Relaxed structures from a DFT study of the ligand transfer F* + Ga(NMe2)3 → NMe2* + GaF(NMe2)2, which hands NMe2 to a top Hf atom (originally bonded to 5 F and 1 O) on amorphous HfO2 with 6.7 F per nm²

They can include metastable forms and reference structures, such as a clean host or a free molecule. Learned potentials proposed many of the starting structures, and made any amorphous part.

A slab (C6F8GaH24Hf28N3O55), relaxed in r2SCAN+rVV10 with the first 49 atoms held:
125
Lattice="11.0452 0 0 -0.3012 10.8186 0 0 0 30" pbc="T T F"
H 3.936 6.808 6
O 4.147 7.473 6.655
H 0.503 1.544 7.021
H 2.618 3.776 7.005
O 1.034 0.885 7.479
O 1.971 3.436 7.627
H 6.892 8.544 7.691
O 1.544 9.102 7.87
O 9.528 8.735 8.066
Hf 3.057 7.979 8.209
H 4.377 10.627 8.22
O 2.018 6.307 8.3
O 4.565 9.685 8.312
O 6.901 8.257 8.61
Hf -0.088 9.996 8.559
O 10.165 4.413 8.75
Hf 2.333 1.742 8.914
O 4.261 1.958 8.916
Hf 1.026 4.792 8.981
H 6.879 6.044 8.958
O 9.872 0.572 9.287
O 6.962 5.309 9.578
O 7.571 2.533 9.751
Hf 8.725 8.243 9.782
O 1.72 0.124 9.932
Hf 5.617 9.168 10.042
O 1.548 3.061 10.13
Hf 8.717 4.309 10.109
O 3.958 7.954 10.117
Hf 5.618 2.347 10.356
O 9.403 6.454 10.389
O 10.53 9.066 10.431
O 5.564 0.263 10.567
Hf 8.797 1.012 10.78
O 7.66 9.826 10.836
O 0.983 5.385 10.872
O 5.046 4.194 10.951
O 6.887 7.56 10.973
O 9.74 2.813 11.216
Hf 6.206 5.764 11.69
O 1.466 8.172 11.661
Hf 0.733 10.249 11.7
Hf -0.152 6.857 11.828
Hf 0.517 3.438 11.92
O 7.726 4.499 11.956
O 4.279 2.079 12.061
O 6.846 1.814 12.203
Hf 3.387 7.977 12.179
O 5.192 9.052 12.168
O 9.967 0.182 12.249
O 0.992 1.504 12.349
O 4.187 6.143 12.372
Hf 5.145 0.304 12.647
O 10.294 5.05 12.603
O 2.785 10.208 12.579
Hf 7.396 8.7 12.736
Hf 4.058 3.944 12.84
O 9.412 8.127 12.809
O 2.07 4.109 13.195
O 6.878 6.825 13.376
O 6.712 10.466 13.482
Hf 7.419 3.175 13.6
O 5.794 4.362 13.655
O 0.424 9.915 13.725
O 0.391 6.867 13.935
Hf 10.746 1.069 13.985
O -0.051 3.162 14.207
O 2.969 8.123 14.234
O 8.819 1.759 14.297
O 4.482 0.124 14.572
Hf 10.285 5.151 14.589
O 3.788 2.753 14.678
O 8.313 4.732 14.746
Hf 2.232 10.119 14.747
Hf 10.141 8.607 14.771
O 7.862 8.683 14.901
O 1.51 1.223 15.04
O 6.503 1.92 15.101
Hf 1.889 3.318 15.101
Hf 7.839 0.17 15.151
Hf 7.453 6.587 15.244
Hf 1.919 6.85 15.395
O 9.548 10.512 15.363
O 3.329 5.314 15.456
O 9.46 6.828 15.621
F 5.465 7.114 15.687
O 0.826 5.023 15.837
O 0.948 8.645 15.852
Hf 4.77 1.573 15.977
F 3.253 0.059 16.597
F 6.208 10.766 16.653
F 5.038 3.646 16.804
F 6.748 5.458 16.837
Hf 4.6 5.662 16.987
F 2.509 2.812 17.064
F 2.939 7.063 17.182
H 1.214 0.98 18.246
N 4.827 1.557 18.333
H 6.487 2.902 18.3
F 5.201 6.949 18.331
H 6.885 1.203 18.621
H 1.681 5.181 18.612
H 4.967 10.328 18.667
C 6.161 1.999 18.811
Ga 3.369 2.786 18.779
H 3.252 10.726 18.773
N 3.719 4.689 18.944
C 4.551 0.26 19.007
C 1.173 1.056 19.335
C 2.452 5.341 19.366
H 2.617 6.413 19.482
H 0.122 1.207 19.623
H 1.483 0.083 19.749
H 5.704 4.562 19.71
N 1.986 2.156 19.815
H 6.155 2.182 19.892
C 4.713 4.881 20.035
H 4.647 0.37 20.093
H 2.094 4.927 20.314
H 4.775 5.937 20.295
H 4.437 4.31 20.93
C 2.008 2.22 21.258
H 2.617 3.056 21.61
H 2.404 1.301 21.724
H 0.994 2.367 21.657

A slab (C6F8GaH24Hf28N3O55), relaxed in r2SCAN+rVV10 with the first 49 atoms held:
125
Lattice="11.0452 0 0 -0.3012 10.8186 0 0 0 30" pbc="T T F"
H 3.936 6.808 6
O 4.147 7.473 6.655
H 0.503 1.544 7.021
H 2.618 3.776 7.005
O 1.034 0.885 7.479
O 1.971 3.436 7.627
H 6.892 8.544 7.691
O 1.544 9.102 7.87
O 9.528 8.735 8.066
Hf 3.057 7.979 8.209
H 4.377 10.627 8.22
O 2.018 6.307 8.3
O 4.565 9.685 8.312
O 6.901 8.257 8.61
Hf -0.088 9.996 8.559
O 10.165 4.413 8.75
Hf 2.333 1.742 8.914
O 4.261 1.958 8.916
Hf 1.026 4.792 8.981
H 6.879 6.044 8.958
O 9.872 0.572 9.287
O 6.962 5.309 9.578
O 7.571 2.533 9.751
Hf 8.725 8.243 9.782
O 1.72 0.124 9.932
Hf 5.617 9.168 10.042
O 1.548 3.061 10.13
Hf 8.717 4.309 10.109
O 3.958 7.954 10.117
Hf 5.618 2.347 10.356
O 9.403 6.454 10.389
O 10.53 9.066 10.431
O 5.564 0.263 10.567
Hf 8.797 1.012 10.78
O 7.66 9.826 10.836
O 0.983 5.385 10.872
O 5.046 4.194 10.951
O 6.887 7.56 10.973
O 9.74 2.813 11.216
Hf 6.206 5.764 11.69
O 1.466 8.172 11.661
Hf 0.733 10.249 11.7
Hf -0.152 6.857 11.828
Hf 0.517 3.438 11.92
O 7.726 4.499 11.956
O 4.279 2.079 12.061
O 6.846 1.814 12.203
Hf 3.387 7.977 12.179
O 5.192 9.052 12.168
O 9.996 0.179 12.226
O 1.036 1.505 12.363
O 4.177 6.148 12.361
O 10.277 5.038 12.593
O 2.843 10.186 12.619
Hf 5.121 0.314 12.705
Hf 7.352 8.714 12.745
Hf 4.002 3.986 12.756
O 9.392 8.125 12.754
O 2.021 4.146 13.196
O 6.876 6.838 13.384
Hf 7.411 3.194 13.583
O 5.776 4.37 13.577
O 6.595 10.42 13.608
O 0.449 9.914 13.681
O 0.382 6.857 13.929
Hf 10.762 1.055 13.962
O 8.845 1.773 14.228
O -0.061 3.127 14.2
O 2.894 8.079 14.244
O 3.768 3.07 14.606
Hf 10.322 5.126 14.566
O 4.326 0.371 14.724
Hf 10.12 8.615 14.689
Hf 2.255 10.04 14.723
O 8.325 4.74 14.768
O 7.928 8.671 14.885
O 1.534 1.155 15.109
O 6.55 1.935 15.118
Hf 1.854 3.2 15.115
Hf 7.92 0.237 15.193
Hf 7.557 6.621 15.247
O 9.596 10.527 15.296
O 9.552 6.82 15.618
Hf 1.77 6.923 15.584
F 5.624 7.125 15.746
O 0.925 4.974 15.765
O 0.833 8.732 15.783
Hf 4.779 1.961 15.972
O 3.386 5.947 16.229
F 5.429 3.883 16.672
F 3.092 9.462 16.654
F 2.845 2.804 16.879
H 5.453 9.054 17
F 7.462 0.109 17.057
F 7.085 5.919 17.185
Hf 4.945 5.803 17.292
F 4.782 1.019 17.643
N 1.461 7.186 17.869
H 0.126 8.853 17.927
H 10.39 7.261 17.97
C 5.609 8.818 18.046
H 2.432 0.476 18.148
H 6.647 8.504 18.195
H 2.348 5.285 18.307
C 0.203 7.843 18.319
Ga 2.874 8.506 18.299
H 0.609 5.376 18.527
N 4.682 7.729 18.479
C 1.546 5.927 18.648
H 5.439 9.727 18.627
F 4.492 4.968 18.958
H 1.058 0.175 19.239
C 2.16 0.208 19.167
H 0.169 7.883 19.411
N 2.47 9.772 19.561
H 1.677 6.125 19.719
H 2.51 1.023 19.812
C 4.916 7.533 19.937
H 5.931 7.159 20.104
H 4.221 6.802 20.343
H 4.811 8.486 20.461
C 2.079 9.384 20.899
H 0.984 9.346 21.028
H 2.475 8.402 21.166
H 2.46 10.103 21.637

A slab (C2F7H12Hf28NO55), relaxed in r2SCAN+rVV10 with the first 49 atoms held:
105
Lattice="11.0452 0 0 -0.3012 10.8186 0 0 0 30" pbc="T T F"
H 3.936 6.808 6
O 4.147 7.473 6.655
H 0.503 1.544 7.021
H 2.618 3.776 7.005
O 1.034 0.885 7.479
O 1.971 3.436 7.627
H 6.892 8.544 7.691
O 1.544 9.102 7.87
O 9.528 8.735 8.066
Hf 3.057 7.979 8.209
H 4.377 10.627 8.22
O 2.018 6.307 8.3
O 4.565 9.685 8.312
O 6.901 8.257 8.61
Hf -0.088 9.996 8.559
O 10.165 4.413 8.75
Hf 2.333 1.742 8.914
O 4.261 1.958 8.916
Hf 1.026 4.792 8.981
H 6.879 6.044 8.958
O 9.872 0.572 9.287
O 6.962 5.309 9.578
O 7.571 2.533 9.751
Hf 8.725 8.243 9.782
O 1.72 0.124 9.932
Hf 5.617 9.168 10.042
O 1.548 3.061 10.13
Hf 8.717 4.309 10.109
O 3.958 7.954 10.117
Hf 5.618 2.347 10.356
O 9.403 6.454 10.389
O 10.53 9.066 10.431
O 5.564 0.263 10.567
Hf 8.797 1.012 10.78
O 7.66 9.826 10.836
O 0.983 5.385 10.872
O 5.046 4.194 10.951
O 6.887 7.56 10.973
O 9.74 2.813 11.216
Hf 6.206 5.764 11.69
O 1.466 8.172 11.661
Hf 0.733 10.249 11.7
Hf -0.152 6.857 11.828
Hf 0.517 3.438 11.92
O 7.726 4.499 11.956
O 4.279 2.079 12.061
O 6.846 1.814 12.203
Hf 3.387 7.977 12.179
O 5.192 9.052 12.168
O 9.942 0.187 12.272
O 0.974 1.497 12.356
O 4.18 6.143 12.36
O 10.299 5.04 12.611
O 2.766 10.194 12.583
Hf 5.16 0.323 12.651
Hf 7.389 8.705 12.744
Hf 4.037 3.961 12.815
O 9.403 8.116 12.823
O 2.05 4.097 13.191
O 6.849 6.84 13.394
O 6.705 10.459 13.512
Hf 7.389 3.178 13.609
O 5.776 4.395 13.657
O 0.409 9.893 13.732
O 0.4 6.851 13.934
Hf 10.736 1.062 14.003
O 2.979 8.087 14.229
O 8.799 1.777 14.346
O -0.042 3.143 14.256
O 3.796 2.728 14.543
O 4.444 0.104 14.553
Hf 10.298 5.131 14.597
O 8.313 4.736 14.743
Hf 10.127 8.609 14.776
Hf 2.221 10.101 14.758
O 7.859 8.671 14.922
O 1.536 1.174 15.033
O 6.401 1.899 14.972
Hf 1.918 3.306 15.133
Hf 7.788 0.223 15.185
Hf 7.482 6.6 15.247
O 3.311 5.169 15.389
Hf 1.925 6.837 15.392
O 9.516 10.512 15.363
O 9.478 6.82 15.626
F 5.523 7.151 15.848
Hf 4.629 1.599 15.908
O 0.844 5.021 15.852
O 0.961 8.604 15.862
F 3.357 0.017 16.649
F 6.452 0.173 16.738
F 5.228 3.469 16.821
Hf 4.654 5.465 16.813
F 2.864 2.636 16.874
F 6.798 5.488 16.889
F 3.172 7.059 17.032
N 4.228 5.334 18.773
H 6.086 4.338 19.019
H 2.362 6.274 18.982
C 5.168 4.55 19.568
C 3.057 5.669 19.558
H 4.73 3.588 19.872
H 2.536 4.762 19.892
H 5.446 5.095 20.479
H 3.34 6.235 20.454

A molecule (C4FGaH12N2), relaxed in r2SCAN+rVV10:
20
C4FGaH12N2
F 0.778 2.446 0.109
Ga 0.247 0.77 0.033
N 1.468 -0.381 0.664
C 2.676 0.101 1.303
C 1.353 -1.82 0.662
H 2.719 1.189 1.266
H 3.569 -0.295 0.802
H 2.723 -0.21 2.356
H 1.293 -2.226 1.681
H 2.224 -2.282 0.177
H 0.466 -2.145 0.119
N -1.397 0.591 -0.662
C -2.09 1.732 -1.223
C -2.139 -0.644 -0.77
H -1.494 2.636 -1.106
H -3.055 1.891 -0.723
H -2.293 1.589 -2.294
H -3.12 -0.556 -0.282
H -1.608 -1.467 -0.292
H -2.319 -0.92 -1.818
